Relaxed surfaces of ThNb2C3 (Immm)

Miller indices refer to the conventional cell with roughly a = 4.4 Å, b = 3.4 Å, c = 11.2 Å. A slab's termination, or an adsorbate's site, needn't be the most stable one. Unless it was free, the lattice is the bulk crystal's, which may come from another functional.

A (013) slab with CNb2Th3 beyond the crystal's formula (28 C, 20 Nb and 12 Th atoms), relaxed in PBEsol:
60
Lattice="4.3352 0 0 0 15.1107 0 0 0 28.5254" pbc="T T F"
C 2.168 9.381 7.762
Nb 0 9.278 7.998
Th 0 4.799 8.084
C 0 7.128 8.144
Th 2.168 11.792 8.206
Nb 2.168 7.315 8.333
C 0 11.004 9.154
C 0 14.618 10.121
Nb 0 7.15 10.414
Nb 2.168 14.6 10.417
C 0 4.812 10.501
C 2.168 7.143 10.458
Th 0 2.107 10.582
C 2.168 12.419 10.632
Nb 2.168 5.044 10.678
Th 2.168 9.748 10.666
Nb 0 12.553 10.703
C 2.168 1.137 11.621
C 0 8.718 11.822
Nb 0 4.849 12.767
C 2.168 4.873 12.796
Nb 2.168 12.39 12.83
C 0 12.398 12.872
C 0 2.658 13.045
Th 0 15.064 13.046
Nb 2.168 2.74 13.126
Th 2.168 7.534 13.064
C 2.168 10.236 13.265
Nb 0 10.271 13.279
C 0 6.405 14.263
C 2.168 13.961 14.263
Nb 0 2.54 15.247
C 2.168 2.575 15.261
Nb 2.168 10.071 15.4
Th 2.168 5.277 15.462
C 0 10.153 15.481
Th 0 12.857 15.479
C 0 0.413 15.654
Nb 2.168 0.421 15.696
C 2.168 7.937 15.73
Nb 0 7.962 15.759
C 0 4.093 16.703
C 2.168 11.674 16.904
Nb 0 0.258 17.822
Nb 2.168 7.767 17.847
C 2.168 0.392 17.894
Th 2.168 3.063 17.86
Th 0 10.704 17.943
C 0 7.999 18.025
Nb 0 5.661 18.111
C 2.168 5.668 18.067
Nb 2.168 13.321 18.108
C 0 13.304 18.404
C 0 1.807 19.371
Nb 2.168 5.496 20.192
Th 2.168 1.019 20.319
C 0 5.683 20.381
Th 0 8.012 20.441
Nb 0 3.533 20.527
C 2.168 3.43 20.764

A (013) slab with C2Nb2Th beyond the crystal's formula (14 C, 10 Nb and 5 Th atoms), relaxed in PBEsol:
29
Lattice="4.3352 0 0 -2.1676 7.5554 0 0 0 26.0165" pbc="T T F"
C 0 1.769 7.75
Nb 2.168 1.723 7.98
Th 0 4.415 8.126
C 0 7.061 8.094
Nb 2.168 7.306 8.257
C 2.168 3.445 9.128
Nb 0 7.136 10.327
C 2.168 7.137 10.379
Th 0 2.226 10.558
C 0 4.928 10.598
Nb 2.168 5.012 10.672
C 2.168 1.169 11.759
Nb 0 4.838 12.801
C 2.168 4.858 12.817
Th 0 0 13.008
C 0 2.698 13.2
Nb 2.168 2.718 13.216
C 0 6.386 14.258
Nb 0 2.543 15.345
C 2.168 2.627 15.418
Th 2.168 5.329 15.458
C 0 0.418 15.637
Nb 2.168 0.419 15.69
C 0 4.11 16.889
Nb 0 0.249 17.76
C 2.168 0.495 17.923
Th 2.168 3.141 17.891
Nb 0 5.832 18.037
C 2.168 5.787 18.266

A (013) slab with Th2 beyond the crystal's formula (24 C, 16 Nb and 10 Th atoms), relaxed in PBEsol:
50
Lattice="4.3352 0 0 0 15.1107 0 0 0 26.0165" pbc="T T F"
C 2.168 9.417 7.753
Nb 0 9.308 8.002
Th 0 4.621 8.131
C 0 7.122 8.101
Th 2.168 11.833 8.235
Nb 2.168 7.37 8.277
C 2.168 3.781 8.877
C 0 11.044 9.147
C 0 14.632 10.133
Nb 0 7.14 10.361
C 2.168 7.105 10.383
Nb 2.168 14.619 10.442
Th 0 2.168 10.537
C 0 4.911 10.586
Th 2.168 9.758 10.63
Nb 2.168 4.992 10.663
C 2.168 12.425 10.681
Nb 0 12.567 10.738
C 2.168 1.132 11.642
C 0 8.71 11.779
Nb 0 4.832 12.768
C 2.168 4.869 12.833
C 0 12.443 12.943
Nb 2.168 12.381 12.852
Th 0 0 13.008
Th 2.168 7.555 13.008
C 0 2.668 13.073
Nb 2.168 2.73 13.164
C 2.168 10.242 13.184
Nb 0 10.279 13.248
C 0 6.4 14.237
C 2.168 13.979 14.375
Nb 0 2.543 15.279
C 2.168 2.685 15.336
Th 2.168 5.352 15.386
Nb 2.168 10.119 15.354
C 0 10.199 15.43
Th 0 12.942 15.48
Nb 2.168 0.492 15.575
C 2.168 8.006 15.634
Nb 0 7.97 15.656
C 0 0.479 15.884
C 0 4.067 16.869
C 2.168 11.329 17.14
Nb 2.168 7.741 17.74
Th 2.168 3.278 17.782
C 0 7.989 17.915
Th 0 10.49 17.885
Nb 0 5.802 18.015
C 2.168 5.694 18.263

A (013) slab (30 C, 20 Nb and 10 Th atoms), relaxed in PBEsol:
60
Lattice="7.8601 0 0 2.391 8.3342 0 0 0 28.1647" pbc="T T F"
C 2.911 1.429 8.791
C 4.022 5.605 8.765
Nb 3.43 3.575 9.039
Nb 4.581 7.649 8.987
Th 5.595 0.844 9.141
C 1.321 4.09 9.201
Th 6.696 4.649 9.152
C 2.563 8.31 9.188
Nb 0.993 1.969 9.348
Nb 1.954 6.201 9.381
C 7.673 6.818 9.428
C 6.413 7.164 10.061
C 5.023 3.082 10.284
Nb 1.399 4.079 11.436
Nb 2.625 8.295 11.429
C 0.826 2.018 11.478
C 2.04 6.18 11.46
Th 3.375 1.305 11.621
Th 4.549 5.451 11.611
C 5.948 0.552 11.668
C 7.143 4.712 11.677
Nb 7.86 6.765 11.722
Nb 6.622 2.609 11.774
C 2.946 3.664 12.836
C 4.158 7.827 12.831
Nb 5.873 0.561 13.872
C 6.499 2.645 13.911
Nb 7.069 4.745 13.878
C 7.699 6.811 13.904
Th 1.228 1.903 14.082
Th 2.424 6.07 14.082
C 3.817 1.16 14.253
Nb 4.444 3.244 14.293
C 5.009 5.328 14.261
Nb 5.639 7.394 14.287
C 7.371 0.141 15.329
C 8.55 4.312 15.334
Nb 3.695 1.197 16.391
Nb 4.848 5.374 16.443
Th 6.942 2.5 16.544
C 4.369 3.253 16.497
C 5.564 7.428 16.487
Th 8.159 6.689 16.554
C 1.631 1.787 16.687
Nb 2.223 3.844 16.736
C 2.808 5.96 16.704
Nb 3.448 8.061 16.729
C 5.294 0.723 17.881
C 6.294 4.976 18.104
C 5.034 5.321 18.736
Nb 1.463 1.837 18.817
Nb 2.894 5.938 18.783
Th 4.722 2.962 19.023
C 2.284 3.83 18.977
Th 6.012 7.49 19.013
C 3.526 8.049 18.964
Nb 6.887 0.23 19.126
Nb 8.127 4.491 19.177
C 7.405 2.376 19.373
C 8.686 6.534 19.4

A (013) slab with C2Nb4Th2 beyond the crystal's formula (26 C, 20 Nb and 10 Th atoms), relaxed in PBEsol:
56
Lattice="4.3352 0 0 0 15.1107 0 0 0 26.0165" pbc="T T F"
C 2.168 9.314 7.75
Nb 2.168 1.703 8.015
C 0 1.9 8.026
Th 0 4.542 8.016
Nb 0 9.262 7.982
C 0 7.071 8.088
Th 2.168 11.986 8.122
C 2.168 14.697 8.056
Nb 2.168 7.274 8.263
Nb 0 14.915 8.297
C 0 11.001 9.109
Nb 0 7.121 10.34
Nb 2.168 14.693 10.338
C 2.168 7.106 10.395
C 0 14.677 10.401
C 0 4.831 10.509
Th 0 2.196 10.642
Th 2.168 9.768 10.559
C 2.168 12.468 10.583
Nb 2.168 5.013 10.668
Nb 0 12.56 10.662
C 2.168 1.172 11.766
C 0 8.712 11.759
Nb 0 4.847 12.788
C 2.168 4.887 12.798
C 0 12.403 12.799
Nb 2.168 12.371 12.784
Th 0 0 13.008
Th 2.168 7.555 13.008
C 0 2.708 13.217
Nb 2.168 2.74 13.232
C 2.168 10.224 13.219
Nb 0 10.263 13.228
C 0 6.398 14.257
C 2.168 13.939 14.251
Nb 2.168 10.098 15.348
Nb 0 2.551 15.355
C 2.168 2.643 15.433
Th 0 12.915 15.375
Th 2.168 5.343 15.457
C 0 10.28 15.508
C 0 0.434 15.616
C 2.168 8.005 15.621
Nb 2.168 0.417 15.679
Nb 0 7.989 15.676
C 0 4.109 16.907
Nb 0 0.195 17.719
Nb 2.168 7.836 17.754
Th 2.168 3.125 17.894
C 0 8.04 17.928
C 2.168 0.414 17.96
Nb 0 5.848 18.034
Th 0 10.569 18
C 0 13.211 17.99
Nb 2.168 13.408 18.002
C 2.168 5.797 18.266

A (013) slab with C2Th4 beyond the crystal's formula (26 C, 16 Nb and 12 Th atoms), relaxed in PBEsol:
54
Lattice="7.8601 0 0 2.391 8.3342 0 0 0 30.6737" pbc="T T F"
Th 5.499 0.421 9.329
Th 7.536 5.299 9.394
C 9.323 7.022 9.958
C 6.309 7.196 10.061
C 1.887 6.006 10.839
C 0.718 2.022 11.391
Nb 2.443 8.325 11.493
Nb 1.388 4.063 11.622
Th 4.595 5.597 11.605
C 5.763 0.68 11.686
Th 3.211 1.18 11.723
C 7.037 4.745 11.677
Nb 6.639 2.64 11.789
Nb 7.79 6.833 11.876
C 3.04 3.685 12.707
C 4.027 7.787 12.724
Nb 5.86 0.577 13.892
C 6.48 2.659 13.912
Nb 7.081 4.757 13.882
C 7.654 6.833 14.033
Th 2.395 6.089 14.116
C 3.741 1.179 14.218
Th 1.168 1.88 14.154
C 4.958 5.348 14.204
Nb 4.454 3.241 14.277
Nb 5.613 7.4 14.289
C 7.371 0.156 15.343
C 8.595 4.283 15.331
Nb 3.652 1.198 16.396
Nb 4.884 5.373 16.385
Th 6.938 2.559 16.52
C 4.365 3.261 16.456
C 5.539 7.426 16.469
C 2.843 5.94 16.64
Th 8.102 6.684 16.558
C 1.626 1.78 16.762
Nb 2.246 3.862 16.782
Nb 3.416 8.017 16.791
C 6.47 4.987 17.949
C 5.066 0.755 17.966
Nb 2.707 5.941 18.797
Nb 1.467 1.799 18.885
Th 4.895 3.26 18.951
C 2.343 3.759 18.988
C 3.46 8.029 18.997
Nb 6.718 0.377 19.052
Th 5.902 7.176 19.069
Nb 8.054 4.448 19.181
C 7.388 2.418 19.283
C 8.61 6.768 19.835
C 4.188 5.578 20.613
C 9.034 5.751 20.716
Th 2.607 4.019 21.345
Th 2.961 7.475 21.28
